Relaxed structures: I4/mcm Pt3Ge(211) on Fm-3m TiC(100)

2 cells of Pt3Ge(211) on 11 of TiC(100), with [1-31] along [01-2]; the film is strained by +1.1% and −1.2% in the plane and +0.6% along its normal. The learned potential PET-MAD placed the film on the substrate, for up to three pairs of terminations. DFT then relaxed up to 6 Å on each side of the interface, with the rest of the substrate held and the rest of the film rigid, and the same atoms of each slab alone.

The interface (66 C, 20 Ge, 60 Pt and 66 Ti atoms), relaxed in r2SCAN+rVV10:
212
Lattice="3.0589 9.1767 0 -9.1767 6.1178 0 0 0 38.4" pbc="T T F"
C -0.001 0 7.592
C -3.06 3.059 7.592
C -0.001 3.059 7.592
C -6.119 6.118 7.592
C -3.06 6.118 7.592
C -0.001 6.118 7.592
C -6.119 9.177 7.592
C -3.06 9.177 7.592
C -0.001 9.177 7.592
C -6.119 12.236 7.592
C -3.06 12.236 7.592
Ti -1.531 1.53 7.692
Ti -4.59 4.589 7.692
Ti -1.531 4.589 7.692
Ti 1.528 4.589 7.692
Ti -7.649 7.648 7.692
Ti -4.59 7.648 7.692
Ti -1.531 7.648 7.692
Ti 1.528 7.648 7.692
Ti -4.59 10.707 7.692
Ti -1.531 10.707 7.692
Ti -4.59 13.766 7.692
Ti -0.001 0.002 9.781
C -1.531 1.529 9.765
Ti -3.06 3.061 9.781
Ti -0.001 3.061 9.781
C -4.59 4.588 9.765
C -1.531 4.588 9.765
C 1.528 4.588 9.765
Ti -6.119 6.12 9.781
Ti -3.06 6.12 9.781
Ti -0.001 6.12 9.781
C -7.649 7.647 9.765
C -4.59 7.647 9.765
C -1.531 7.647 9.765
C 1.528 7.647 9.765
Ti -6.119 9.178 9.781
Ti -3.06 9.178 9.781
Ti -0.001 9.178 9.781
C -4.59 10.706 9.765
C -1.531 10.706 9.765
Ti -6.119 12.237 9.781
Ti -3.06 12.237 9.781
C -4.59 13.764 9.765
C 0 -0.001 11.918
Ti -1.53 1.532 11.926
C -3.059 3.058 11.918
C 0 3.058 11.918
Ti -4.589 4.591 11.926
Ti -1.53 4.591 11.926
Ti 1.528 4.591 11.926
C -6.118 6.117 11.918
C -3.059 6.117 11.918
C 0 6.117 11.918
Ti -7.648 7.649 11.926
Ti -4.589 7.65 11.926
Ti -1.53 7.649 11.926
Ti 1.528 7.649 11.926
C -6.118 9.176 11.918
C -3.059 9.176 11.918
C 0 9.176 11.918
Ti -4.589 10.708 11.926
Ti -1.53 10.708 11.926
C -6.118 12.235 11.918
C -3.059 12.235 11.918
Ti -4.589 13.767 11.926
Ti 0 0.002 14.071
C -1.531 1.534 14.085
Ti -3.058 3.06 14.084
Ti 0.001 3.065 14.077
C -4.588 4.59 14.102
C -1.526 4.589 14.093
C 1.53 4.592 14.091
Ti -6.114 6.119 14.078
Ti -3.057 6.119 14.081
Ti -0.001 6.117 14.084
C -4.587 7.646 14.086
C -1.531 7.646 14.097
C 1.528 7.649 14.083
C -7.643 7.652 14.094
Ti -6.115 9.176 14.081
Ti -3.06 9.174 14.084
Ti -0.003 9.18 14.081
C -4.589 10.705 14.091
C -1.53 10.708 14.079
Ti -6.119 12.235 14.079
Ti -3.059 12.234 14.078
C -4.588 13.768 14.081
C 0.002 0.009 16.219
Ti -1.531 1.54 16.214
C 0.011 3.064 16.25
Ti -4.593 4.585 16.223
Ti -1.52 4.588 16.236
Ti -4.583 7.636 16.239
Ti -1.522 7.646 16.23
Ti 1.515 7.646 16.21
Ti -7.637 7.652 16.204
C -0.003 9.177 16.241
Ti -7.64 10.716 16.233
Ti -4.594 10.71 16.221
Ti -1.533 10.709 16.226
C -6.12 12.237 16.236
C -3.063 12.241 16.233
Ti -4.589 13.769 16.212
C -3.059 3.067 16.267
C -6.115 6.115 16.267
C -3.051 6.106 16.264
C 0.003 6.119 16.264
C -6.117 9.174 16.273
C -3.06 9.169 16.252
C -1.532 1.528 18.347
Ti 0.03 3.068 18.309
Ti -3.028 6.089 18.335
C 1.522 7.666 18.344
Ti -3.07 9.165 18.326
Ti -0.001 9.195 18.325
Ti 3.04 9.181 18.253
C -1.532 10.695 18.309
Ti -3.075 12.229 18.312
Ti -6.124 12.256 18.321
Ti -3.068 3.063 18.368
C -1.515 4.586 18.402
Ti -6.119 6.104 18.355
Ti 0.013 6.127 18.382
C -4.582 7.641 18.354
C -1.509 7.645 18.426
C -7.619 7.675 18.447
Ti -6.098 9.181 18.362
C -7.62 10.721 18.408
C -4.594 10.704 18.378
C -4.612 13.781 18.364
C -4.602 4.561 18.475
Pt -4.333 7.281 20.346
Pt -1.744 10.781 20.303
Pt -1.281 1.505 20.362
Pt -1.163 4.323 20.445
Ge -8.001 7.423 20.384
Pt 1.476 7.83 20.398
Pt -4.597 11.122 20.408
Pt -4.934 13.945 20.403
Pt -5.191 4.359 20.544
Pt -1.388 7.942 20.499
Pt -7.402 10.929 20.471
Ge -3.143 5.33 21.424
Ge 0.018 6.149 21.603
Ge -3.408 9.198 21.579
Pt -5.902 9.124 21.839
Pt -3.084 2.83 21.904
Pt -6.443 6.487 21.938
Ge 0.397 9.405 22.145
Pt 0.588 2.876 22.226
Ge -4.691 12.647 22.552
Pt -2.618 11.22 22.824
Pt 2.473 8.105 22.915
Pt -3.892 6.981 22.989
Pt -1.363 4.502 23.232
Pt -1.623 8.61 23.244
Pt -6.699 11.401 23.209
Ge -8.091 6.926 23.726
Pt -1.312 1.605 23.759
Pt -5.867 4.736 23.764
Pt 0.227 6.694 23.948
Ge -3.856 3.434 24.101
Pt -4.533 9.636 24.079
Pt -7.131 9.098 24.811
Pt -0.667 10.35 25.103
Pt -5.258 13.427 25.074
Ge 0.104 4.322 25.191
Pt -2.416 6.171 25.194
Ge -4.596 7.383 25.235
Pt 1.486 8.657 25.47
Pt -3.103 11.716 25.47
Pt -2.165 3.42 25.826
Pt -6.753 6.479 25.826
Pt 1.796 5.912 26.121
Ge -0.746 7.679 26.126
Pt -2.792 8.971 26.121
Ge -5.334 10.738 26.126
Pt 0.004 1.73 26.282
Pt -4.584 4.789 26.282
Pt -0.706 5.254 27.362
Pt -5.294 8.313 27.362
Pt 0.604 10.41 27.532
Ge -1.663 11.484 27.49
Pt -3.984 13.469 27.532
Ge -6.252 14.543 27.49
Pt -2.941 6.756 28.001
Pt -7.529 9.815 28.001
Pt 0.624 7.596 28.107
Pt -3.965 10.654 28.107
Ge -0.771 2.922 28.428
Pt -3.087 3.955 28.382
Ge -5.359 5.981 28.428
Pt -7.675 7.014 28.382
Pt -1.649 9.143 28.603
Pt -6.237 12.201 28.603
Pt 2.167 9.44 29.725
Pt -2.421 12.498 29.725
Pt 0.571 5.436 29.95
Pt -4.017 8.495 29.95
Pt -0.157 10.891 30.224
Pt -4.745 13.95 30.224
Ge -1.834 6.425 30.287
Ge -6.422 9.484 30.287
Pt 0.478 2.495 30.457
Pt -4.111 5.554 30.457
Pt -1.707 3.986 30.64
Pt -6.295 7.045 30.64
Pt -0.137 8.134 30.644
Pt -4.726 11.193 30.644
Ge 2.185 7.156 30.838
Ge -2.403 10.215 30.838

The strained slab of I4/mcm Pt3Ge(211) alone (20 Ge and 60 Pt atoms), relaxed in r2SCAN+rVV10:
80
Lattice="3.0589 9.1767 0 -9.1767 6.1178 0 0 0 24" pbc="T T F"
Ge -2.77 4.929 6.804
Ge -7.345 7.974 6.808
Pt -0.457 3.942 7.019
Pt -5.03 6.989 7.017
Pt 1.119 8.093 6.983
Pt -3.471 11.15 6.983
Pt -1.051 9.558 7.187
Pt -5.642 12.613 7.188
Pt -0.406 1.156 7.438
Pt -4.997 4.209 7.443
Ge 1.227 5.664 7.422
Ge -3.356 8.722 7.423
Pt -1.195 6.666 7.683
Pt -5.778 9.718 7.682
Pt -2.751 2.593 7.902
Pt -7.339 5.649 7.901
Pt -3.538 5.984 9.076
Pt -8.127 9.044 9.069
Ge 0.168 9.114 9.24
Ge -4.422 12.173 9.242
Pt 2.489 8.08 9.263
Pt -2.102 11.138 9.263
Pt -1.256 4.457 9.555
Pt -5.846 7.515 9.551
Pt -2.227 8.353 9.684
Pt -6.817 11.411 9.682
Pt -1.232 1.651 10.1
Pt -5.821 4.71 10.102
Ge -3.564 3.619 10.162
Ge -8.152 6.681 10.162
Pt 0.112 6.757 10.257
Pt -4.477 9.814 10.258
Pt -0.622 10.349 11.41
Pt -5.211 13.407 11.411
Ge 0.144 4.277 11.528
Ge -4.446 7.338 11.526
Pt -2.365 6.109 11.56
Pt -6.953 9.168 11.557
Pt 1.523 8.644 11.821
Pt -3.065 11.703 11.821
Pt -2.127 3.408 12.177
Pt -6.716 6.466 12.177
Pt 1.834 5.899 12.472
Ge -0.708 7.666 12.476
Pt -2.755 8.958 12.472
Ge -5.296 10.725 12.476
Pt 0.042 1.718 12.633
Pt -4.546 4.777 12.633
Pt -0.668 5.242 13.712
Pt -5.256 8.301 13.712
Ge -1.626 11.471 13.84
Ge -6.214 14.53 13.84
Pt 0.642 10.397 13.883
Pt -3.946 13.456 13.883
Pt -2.903 6.743 14.352
Pt -7.491 9.802 14.352
Pt 0.661 7.583 14.457
Pt -3.927 10.642 14.457
Pt -3.049 3.942 14.732
Pt -7.638 7.001 14.732
Ge -0.733 2.909 14.778
Ge -5.322 5.968 14.778
Pt -1.611 9.13 14.953
Pt -6.2 12.189 14.953
Pt 2.204 9.427 16.075
Pt -2.384 12.486 16.075
Pt 0.609 5.424 16.3
Pt -3.979 8.483 16.3
Ge -1.796 6.412 16.638
Ge -6.384 9.471 16.638
Pt -0.119 10.878 16.575
Pt -4.708 13.937 16.575
Pt 0.515 2.483 16.807
Pt -4.073 5.542 16.807
Pt -1.669 3.973 16.991
Pt -6.258 7.032 16.991
Pt -0.1 8.122 16.994
Pt -4.688 11.181 16.994
Ge 2.223 7.144 17.189
Ge -2.365 10.203 17.189
